Relaxed structures from a DFT study of these cases:
- MoO2Cl2 adsorbed on a full inhibitor layer of 3-hexyne (bound by hexyne → C6H9* + ½ H2; 2.8 per nm²) on bare TiN(100)
- MoO2Cl2 adsorbed on a full inhibitor layer of 3-hexyne (bound by hexyne → C6H9* + ½ H2; 2.8 per nm²), less one molecule per cell, on bare TiN(100)
- the reaction MoO2Cl2 → MoO2Cl* + Cl* at a full inhibitor layer of 3-hexyne (bound by hexyne → C6H9* + ½ H2; 2.8 per nm²), less one molecule per cell, on bare TiN(100)

They can include metastable forms and reference structures, such as a clean host or a free molecule. Learned potentials proposed many of the starting structures, and made any amorphous part.

A slab (C24Cl2H36MoN80O2Ti80), relaxed in r2SCAN+rVV10 with the first 80 atoms held:
225
Lattice="13.3585 0 0 0 13.3585 0 0 0 25" pbc="T T F"
N 0 0 6
N 6.679 0 6
Ti 4.676 0.668 6
Ti 11.355 0.668 6
N 2.672 1.336 6
N 9.351 1.336 6
Ti 0.668 2.004 6
Ti 7.347 2.004 6
N 5.343 2.672 6
N 12.023 2.672 6
Ti 3.34 3.34 6
Ti 10.019 3.34 6
N 1.336 4.008 6
N 8.015 4.008 6
Ti 6.011 4.676 6
Ti 12.691 4.676 6
N 4.008 5.343 6
N 10.687 5.343 6
Ti 2.004 6.011 6
Ti 8.683 6.011 6
N 0 6.679 6
N 6.679 6.679 6
Ti 4.676 7.347 6
Ti 11.355 7.347 6
N 2.672 8.015 6
N 9.351 8.015 6
Ti 0.668 8.683 6
Ti 7.347 8.683 6
N 5.343 9.351 6
N 12.023 9.351 6
Ti 3.34 10.019 6
Ti 10.019 10.019 6
N 1.336 10.687 6
N 8.015 10.687 6
Ti 6.011 11.355 6
Ti 12.691 11.355 6
N 4.008 12.023 6
N 10.687 12.023 6
Ti 2.004 12.691 6
Ti 8.683 12.691 6
Ti 0 0 8.112
Ti 6.679 0 8.112
N 4.676 0.668 8.112
N 11.355 0.668 8.112
Ti 2.672 1.336 8.112
Ti 9.351 1.336 8.112
N 0.668 2.004 8.112
N 7.347 2.004 8.112
Ti 5.343 2.672 8.112
Ti 12.023 2.672 8.112
N 3.34 3.34 8.112
N 10.019 3.34 8.112
Ti 1.336 4.008 8.112
Ti 8.015 4.008 8.112
N 6.011 4.676 8.112
N 12.691 4.676 8.112
Ti 4.008 5.343 8.112
Ti 10.687 5.343 8.112
N 2.004 6.011 8.112
N 8.683 6.011 8.112
Ti 0 6.679 8.112
Ti 6.679 6.679 8.112
N 4.676 7.347 8.112
N 11.355 7.347 8.112
Ti 2.672 8.015 8.112
Ti 9.351 8.015 8.112
N 0.668 8.683 8.112
N 7.347 8.683 8.112
Ti 5.343 9.351 8.112
Ti 12.023 9.351 8.112
N 3.34 10.019 8.112
N 10.019 10.019 8.112
Ti 1.336 10.687 8.112
Ti 8.015 10.687 8.112
N 6.011 11.355 8.112
N 12.691 11.355 8.112
Ti 4.008 12.023 8.112
Ti 10.687 12.023 8.112
N 2.004 12.691 8.112
N 8.683 12.691 8.112
Ti 4.706 0.661 10.214
Ti 11.335 0.688 10.241
N 2.673 1.338 10.231
Ti 0.642 2.012 10.218
Ti 7.368 1.984 10.221
N 5.352 2.676 10.232
Ti 10.044 3.333 10.237
Ti 3.348 3.362 10.216
N 1.333 4.018 10.24
N 8.019 4.008 10.238
Ti 6.002 4.704 10.215
Ti 12.668 4.693 10.225
N 4 5.352 10.243
Ti 2.007 6.042 10.22
Ti 8.693 6.016 10.247
N 0 6.679 10.248
Ti 11.374 7.339 10.236
Ti 4.684 7.353 10.241
Ti 7.315 8.671 10.239
Ti 3.343 9.995 10.221
Ti 10.002 10.013 10.239
Ti 6.032 11.346 10.238
Ti 12.702 11.33 10.223
N 4.011 12.016 10.239
N 10.684 12.024 10.245
Ti 1.998 12.677 10.203
Ti 8.657 12.696 10.231
N 6.678 13.355 10.241
N 13.349 13.357 10.236
N 9.353 1.333 10.252
N 12.026 2.676 10.256
N 10.679 5.343 10.263
N 6.68 6.677 10.259
N 2.681 8.016 10.251
N 9.349 8.012 10.254
Ti 0.668 8.688 10.337
N 12.014 9.35 10.269
N 5.34 9.355 10.255
N 1.342 10.684 10.267
N 8.016 10.677 10.252
Ti 0.005 0.009 12.22
Ti 2.676 1.346 12.205
Ti 5.343 2.663 12.219
Ti 1.341 3.999 12.222
Ti 8.016 4.014 12.223
Ti 4.018 12.042 12.224
Ti 10.679 12.042 12.236
N 4.661 0.675 12.347
N 0.693 1.997 12.334
N 7.341 2.031 12.308
N 9.995 3.315 12.322
N 6.018 4.642 12.295
N 12.71 4.687 12.297
N 2.013 5.987 12.291
N 11.331 7.335 12.35
N 4.692 7.367 12.322
Ti 9.331 7.994 12.258
N 0.641 8.693 12.308
N 7.344 8.654 12.322
N 3.357 10.045 12.308
N 10.007 10.025 12.322
Ti 7.993 10.677 12.348
N 6.005 11.386 12.307
N 12.685 11.382 12.335
N 2.013 12.729 12.312
N 8.686 12.668 12.324
Ti 6.678 0.013 12.389
N 11.36 0.665 12.374
Ti 9.325 1.323 12.377
Ti 12.033 2.662 12.379
N 3.338 3.324 12.353
Ti 4.011 5.315 12.366
Ti 10.692 5.309 12.431
N 8.678 5.998 12.389
Ti 6.643 6.656 12.415
Ti 11.983 9.394 12.404
Ti 1.355 10.719 12.427
Ti 13.334 6.642 12.526
Ti 2.709 8.027 12.476
Ti 5.344 9.376 12.472
Mo 0.878 8.578 14.309
O 0.122 6.832 14.374
O 2.623 8.017 14.406
H 9.691 8.83 14.462
C 6.658 0.212 14.646
C 3.927 5.258 14.644
C 12.454 2.788 14.691
H 9.692 4.416 14.739
C 10.724 4.772 14.725
C 6.321 6.324 14.734
C 5.52 9.674 14.688
C 7.837 0.636 14.822
C 9.147 1.021 14.787
C 11.606 3.699 14.792
C 5.045 5.799 14.779
C 6.726 10.098 14.779
C 8.06 10.25 14.808
H 10.123 12.432 14.775
H 4.402 1.783 14.859
H 7.405 4.456 14.909
Cl 12 9.506 14.898
Cl 1.542 10.93 14.873
H 13.18 0.809 14.988
H 9.349 2.071 15.014
H 1.856 5.406 14.963
H 6.359 7.384 15.001
H 8.482 11.231 15.012
H 4.767 12.637 14.994
H 11.199 0.438 15.086
H 2.499 3.77 15.053
H 1.013 2.06 15.151
H 8.385 5.903 15.215
H 8.214 8.144 15.199
C 8.863 9.016 15.157
C 10.205 0.047 15.278
C 2.701 4.814 15.336
C 13.326 1.822 15.391
C 7.403 5.46 15.359
H 10.479 6.834 15.378
C 5.448 13.339 15.49
C 10.952 5.911 15.716
C 4.709 1.287 15.787
H 12.012 6.124 15.824
H 4.294 8.363 15.808
C 4.672 9.382 15.9
H 3.778 10.01 15.864
H 9.352 9.115 16.13
H 5.349 1.981 16.334
H 10.118 13.196 16.349
H 3.81 1.099 16.38
H 7.253 5.311 16.434
H 5.735 12.86 16.431
H 10.538 5.662 16.699
C 13.127 1.806 16.904
C 2.779 4.935 16.856
H 2.963 5.973 17.138
H 12.105 1.522 17.154
C 5.404 9.56 17.225
H 13.312 2.797 17.319
H 3.591 4.325 17.256
H 1.843 4.614 17.317
H 6.263 8.888 17.289
H 5.778 10.58 17.341
H 0.452 1.096 17.375
H 4.742 9.342 18.066

A slab (C24Cl2H36MoN80O2Ti80), relaxed in r2SCAN+rVV10 with the first 80 atoms held:
225
Lattice="13.3585 0 0 0 13.3585 0 0 0 25" pbc="T T F"
N 0 0 6
N 6.679 0 6
Ti 4.676 0.668 6
Ti 11.355 0.668 6
N 2.672 1.336 6
N 9.351 1.336 6
Ti 0.668 2.004 6
Ti 7.347 2.004 6
N 5.343 2.672 6
N 12.023 2.672 6
Ti 3.34 3.34 6
Ti 10.019 3.34 6
N 1.336 4.008 6
N 8.015 4.008 6
Ti 6.011 4.676 6
Ti 12.691 4.676 6
N 4.008 5.343 6
N 10.687 5.343 6
Ti 2.004 6.011 6
Ti 8.683 6.011 6
N 0 6.679 6
N 6.679 6.679 6
Ti 4.676 7.347 6
Ti 11.355 7.347 6
N 2.672 8.015 6
N 9.351 8.015 6
Ti 0.668 8.683 6
Ti 7.347 8.683 6
N 5.343 9.351 6
N 12.023 9.351 6
Ti 3.34 10.019 6
Ti 10.019 10.019 6
N 1.336 10.687 6
N 8.015 10.687 6
Ti 6.011 11.355 6
Ti 12.691 11.355 6
N 4.008 12.023 6
N 10.687 12.023 6
Ti 2.004 12.691 6
Ti 8.683 12.691 6
Ti 0 0 8.112
Ti 6.679 0 8.112
N 4.676 0.668 8.112
N 11.355 0.668 8.112
Ti 2.672 1.336 8.112
Ti 9.351 1.336 8.112
N 0.668 2.004 8.112
N 7.347 2.004 8.112
Ti 5.343 2.672 8.112
Ti 12.023 2.672 8.112
N 3.34 3.34 8.112
N 10.019 3.34 8.112
Ti 1.336 4.008 8.112
Ti 8.015 4.008 8.112
N 6.011 4.676 8.112
N 12.691 4.676 8.112
Ti 4.008 5.343 8.112
Ti 10.687 5.343 8.112
N 2.004 6.011 8.112
N 8.683 6.011 8.112
Ti 0 6.679 8.112
Ti 6.679 6.679 8.112
N 4.676 7.347 8.112
N 11.355 7.347 8.112
Ti 2.672 8.015 8.112
Ti 9.351 8.015 8.112
N 0.668 8.683 8.112
N 7.347 8.683 8.112
Ti 5.343 9.351 8.112
Ti 12.023 9.351 8.112
N 3.34 10.019 8.112
N 10.019 10.019 8.112
Ti 1.336 10.687 8.112
Ti 8.015 10.687 8.112
N 6.011 11.355 8.112
N 12.691 11.355 8.112
Ti 4.008 12.023 8.112
Ti 10.687 12.023 8.112
N 2.004 12.691 8.112
N 8.683 12.691 8.112
N 6.68 0.001 10.24
Ti 4.709 0.66 10.217
N 2.673 1.338 10.236
Ti 0.632 1.987 10.228
Ti 7.365 1.989 10.222
N 5.35 2.676 10.235
Ti 10.048 3.327 10.243
Ti 3.344 3.354 10.218
N 1.333 4.008 10.246
N 8.019 4.007 10.242
Ti 5.993 4.703 10.22
Ti 12.663 4.661 10.224
N 4.003 5.346 10.241
Ti 2.026 6.034 10.229
Ti 8.687 6.012 10.246
Ti 4.689 7.349 10.225
Ti 11.36 7.34 10.228
N 9.34 8.011 10.246
Ti 7.314 8.679 10.239
Ti 3.345 9.994 10.236
Ti 10.006 10.014 10.223
Ti 12.703 11.349 10.218
Ti 6.044 11.352 10.227
N 4.011 12.018 10.239
N 10.68 12.032 10.247
Ti 1.982 12.696 10.195
Ti 8.656 12.705 10.232
Ti 11.366 0.691 10.253
N 9.36 1.333 10.255
N 12.027 2.669 10.268
N 10.679 5.341 10.253
N 0.004 6.68 10.258
N 6.683 6.678 10.257
N 2.673 8.019 10.272
Ti 0.655 8.697 10.285
N 5.341 9.359 10.25
N 12.012 9.35 10.259
N 1.344 10.686 10.262
N 8.021 10.681 10.251
N 13.351 13.355 10.273
Ti 2.674 1.337 12.215
Ti 5.343 2.664 12.226
Ti 1.342 4.002 12.231
Ti 8.011 4.023 12.227
Ti 9.334 7.987 12.246
Ti 4.024 12.04 12.218
Ti 10.684 12.045 12.236
N 4.665 0.674 12.345
N 7.343 2.035 12.299
N 9.996 3.327 12.346
N 6.022 4.643 12.311
N 12.715 4.701 12.301
N 2.003 5.982 12.31
Ti 13.336 6.662 12.303
N 11.333 7.333 12.316
N 4.683 7.371 12.32
N 0.655 8.69 12.304
N 7.348 8.661 12.32
N 3.356 10.047 12.336
N 10.004 10.021 12.341
N 12.658 11.35 12.254
N 6.011 11.393 12.3
N 2.049 12.695 12.273
N 8.685 12.676 12.325
Ti 6.679 0.015 12.401
N 11.361 0.661 12.381
Ti 9.324 1.335 12.378
N 0.691 1.991 12.352
N 3.336 3.322 12.361
Ti 4.004 5.295 12.393
Ti 10.688 5.298 12.388
N 8.675 6.001 12.382
Ti 6.642 6.663 12.398
Ti 2.769 7.979 12.443
Ti 5.349 9.392 12.447
Ti 1.342 10.728 12.361
Ti 8.005 10.684 12.358
Ti 0.012 13.348 12.438
Ti 12.055 2.66 12.458
Ti 11.919 9.393 12.464
O 2.367 8.008 14.269
O 12.237 9.282 14.284
Mo 0.684 8.772 14.367
C 6.658 0.266 14.631
C 3.97 5.358 14.63
C 12.351 3.01 14.684
H 8.813 8.384 14.719
C 5.487 9.715 14.665
Cl 0.345 12.723 14.703
C 7.833 0.708 14.815
C 9.136 1.106 14.793
H 4.378 1.81 14.828
C 11.543 3.982 14.781
C 10.778 5.106 14.763
C 5.094 5.911 14.785
C 6.348 6.454 14.773
C 6.697 10.098 14.793
C 8.016 10.395 14.785
H 9.721 4.926 14.947
H 6.377 7.535 14.931
H 10.09 12.512 14.894
H 11.202 0.512 15.019
H 9.326 2.167 14.973
H 7.566 4.673 15.041
H 1.891 5.419 15
H 10.044 9.635 15.024
H 8.28 11.436 14.969
H 4.786 12.671 15.029
H 10.847 7.267 15.075
H 12.404 6.475 15.201
C 9.014 9.341 15.226
C 10.213 0.165 15.302
H 0.826 2.206 15.379
H 8.394 6.206 15.384
C 11.337 6.358 15.418
C 5.459 0.041 15.497
H 2.684 3.937 15.517
C 2.797 5.03 15.484
C 7.447 5.678 15.47
H 3.596 10.155 15.525
H 4.049 8.499 15.629
C 4.456 9.507 15.732
C 4.699 1.34 15.765
C 13.173 2.376 15.766
H 12.806 1.375 15.99
H 5.328 2.059 16.294
H 8.928 9.125 16.296
H 10.187 0.058 16.391
H 3.805 1.149 16.363
H 5.766 12.954 16.448
H 7.239 5.539 16.536
H 11.238 6.305 16.507
Cl 0.776 8.93 16.693
H 0.199 4.232 16.819
H 2.959 6.694 16.847
C 2.912 5.605 16.893
C 13.21 3.22 17.035
C 4.97 9.728 17.148
H 5.37 10.736 17.274
H 3.816 5.236 17.383
H 5.773 9.022 17.379
H 12.213 3.299 17.472
H 2.052 5.333 17.506
H 0.517 2.778 17.779
H 4.167 9.583 17.872

A slab (C24Cl2H36MoN80O2Ti80), relaxed in r2SCAN+rVV10 with the first 80 atoms held:
225
Lattice="13.3585 0 0 0 13.3585 0 0 0 25" pbc="T T F"
N 0 0 6
N 6.679 0 6
Ti 4.676 0.668 6
Ti 11.355 0.668 6
N 2.672 1.336 6
N 9.351 1.336 6
Ti 0.668 2.004 6
Ti 7.347 2.004 6
N 5.343 2.672 6
N 12.023 2.672 6
Ti 3.34 3.34 6
Ti 10.019 3.34 6
N 1.336 4.008 6
N 8.015 4.008 6
Ti 6.011 4.676 6
Ti 12.691 4.676 6
N 4.008 5.343 6
N 10.687 5.343 6
Ti 2.004 6.011 6
Ti 8.683 6.011 6
N 0 6.679 6
N 6.679 6.679 6
Ti 4.676 7.347 6
Ti 11.355 7.347 6
N 2.672 8.015 6
N 9.351 8.015 6
Ti 0.668 8.683 6
Ti 7.347 8.683 6
N 5.343 9.351 6
N 12.023 9.351 6
Ti 3.34 10.019 6
Ti 10.019 10.019 6
N 1.336 10.687 6
N 8.015 10.687 6
Ti 6.011 11.355 6
Ti 12.691 11.355 6
N 4.008 12.023 6
N 10.687 12.023 6
Ti 2.004 12.691 6
Ti 8.683 12.691 6
Ti 0 0 8.112
Ti 6.679 0 8.112
N 4.676 0.668 8.112
N 11.355 0.668 8.112
Ti 2.672 1.336 8.112
Ti 9.351 1.336 8.112
N 0.668 2.004 8.112
N 7.347 2.004 8.112
Ti 5.343 2.672 8.112
Ti 12.023 2.672 8.112
N 3.34 3.34 8.112
N 10.019 3.34 8.112
Ti 1.336 4.008 8.112
Ti 8.015 4.008 8.112
N 6.011 4.676 8.112
N 12.691 4.676 8.112
Ti 4.008 5.343 8.112
Ti 10.687 5.343 8.112
N 2.004 6.011 8.112
N 8.683 6.011 8.112
Ti 0 6.679 8.112
Ti 6.679 6.679 8.112
N 4.676 7.347 8.112
N 11.355 7.347 8.112
Ti 2.672 8.015 8.112
Ti 9.351 8.015 8.112
N 0.668 8.683 8.112
N 7.347 8.683 8.112
Ti 5.343 9.351 8.112
Ti 12.023 9.351 8.112
N 3.34 10.019 8.112
N 10.019 10.019 8.112
Ti 1.336 10.687 8.112
Ti 8.015 10.687 8.112
N 6.011 11.355 8.112
N 12.691 11.355 8.112
Ti 4.008 12.023 8.112
Ti 10.687 12.023 8.112
N 2.004 12.691 8.112
N 8.683 12.691 8.112
N 6.68 0.001 10.24
Ti 4.711 0.663 10.214
N 2.675 1.338 10.232
Ti 0.639 1.994 10.23
Ti 7.367 1.987 10.224
N 5.352 2.678 10.234
Ti 10.049 3.328 10.239
Ti 3.348 3.361 10.211
N 1.335 4.011 10.243
N 8.02 4.006 10.242
Ti 5.998 4.704 10.218
Ti 12.665 4.662 10.223
N 4.004 5.35 10.24
Ti 2.017 6.039 10.234
Ti 8.688 6.012 10.245
Ti 11.366 7.336 10.234
Ti 4.69 7.351 10.225
N 9.341 8.01 10.247
Ti 7.313 8.678 10.239
Ti 3.336 9.998 10.241
Ti 10.003 10.012 10.224
Ti 6.042 11.35 10.229
Ti 12.7 11.335 10.211
N 4.014 12.018 10.237
N 10.68 12.029 10.244
Ti 1.987 12.678 10.195
Ti 8.655 12.701 10.23
Ti 11.36 0.689 10.257
N 9.36 1.332 10.254
N 12.029 2.666 10.266
N 10.68 5.34 10.256
N 0.004 6.683 10.257
N 6.683 6.678 10.257
N 2.67 8.021 10.273
Ti 0.659 8.711 10.293
N 12.01 9.345 10.261
N 5.337 9.361 10.253
N 1.34 10.688 10.28
N 8.02 10.679 10.251
N 13.352 13.353 10.271
Ti 2.681 1.341 12.208
Ti 5.346 2.668 12.224
Ti 1.344 3.996 12.229
Ti 8.013 4.02 12.226
Ti 9.333 7.984 12.249
N 12.64 11.339 12.239
Ti 4.02 12.039 12.217
Ti 10.68 12.046 12.234
N 2.066 12.723 12.231
N 4.67 0.677 12.344
N 7.346 2.035 12.301
N 9.998 3.321 12.338
N 6.024 4.644 12.306
N 12.717 4.696 12.307
N 2.007 5.984 12.307
Ti 13.337 6.657 12.324
N 11.329 7.324 12.32
N 4.681 7.375 12.322
N 0.654 8.704 12.317
N 7.344 8.659 12.323
N 10.001 10.018 12.34
N 3.343 10.058 12.349
N 6.012 11.393 12.303
N 8.684 12.674 12.32
Ti 6.679 0.017 12.403
N 11.365 0.654 12.39
Ti 9.333 1.329 12.374
N 0.7 1.985 12.362
Ti 12.054 2.651 12.431
N 3.341 3.327 12.351
Ti 4.003 5.31 12.381
Ti 10.691 5.293 12.406
N 8.677 5.998 12.383
Ti 6.641 6.661 12.411
Ti 2.77 7.999 12.44
Ti 5.357 9.389 12.45
Ti 8.002 10.681 12.36
Ti 0.03 13.34 12.354
Ti 11.917 9.393 12.472
Ti 1.312 10.748 12.471
O 2.383 8.033 14.269
O 12.235 9.277 14.289
Mo 0.626 8.589 14.383
C 6.682 0.276 14.633
C 3.944 5.329 14.632
Cl 0.681 12.205 14.61
C 12.37 2.919 14.675
C 10.757 4.987 14.748
C 6.33 6.416 14.749
H 8.787 8.359 14.714
C 5.474 9.705 14.671
C 7.871 0.682 14.819
C 9.183 1.042 14.8
H 4.428 1.866 14.805
C 11.561 3.879 14.794
C 5.063 5.879 14.783
C 6.685 10.083 14.796
C 8.006 10.375 14.784
H 10.098 12.424 14.823
H 9.701 4.754 14.882
H 11.233 0.401 15.029
H 9.408 2.093 15
H 7.509 4.607 14.995
H 1.88 5.488 14.991
H 6.362 7.489 14.959
H 10.031 9.601 15.012
H 8.271 11.415 14.972
H 10.735 7.137 15.126
H 4.792 12.731 15.071
H 2.53 3.859 15.152
C 9.001 9.316 15.219
C 10.235 0.056 15.279
H 8.382 6.116 15.331
H 12.301 6.385 15.343
H 13.093 1.037 15.383
H 0.891 2.313 15.388
C 2.733 4.915 15.38
C 7.423 5.613 15.43
C 5.485 0.097 15.514
C 11.229 6.232 15.481
H 3.569 10.125 15.514
C 13.194 2.099 15.605
H 4.063 8.482 15.67
C 4.444 9.504 15.742
C 4.757 1.421 15.752
H 5.41 2.143 16.245
H 8.92 9.098 16.289
H 3.869 1.27 16.371
H 10.191 13.254 16.361
H 7.227 5.471 16.498
H 5.79 13.033 16.476
H 11.053 6.15 16.559
Cl 0.614 8.379 16.712
C 2.837 5.121 16.888
C 12.892 2.364 17.075
H 2.982 6.178 17.11
C 4.952 9.781 17.15
H 5.314 10.807 17.246
H 11.857 2.101 17.303
H 13.029 3.42 17.315
H 3.677 4.557 17.298
H 1.922 4.795 17.385
H 5.779 9.112 17.4
H 0.186 1.771 17.718
H 4.155 9.628 17.881
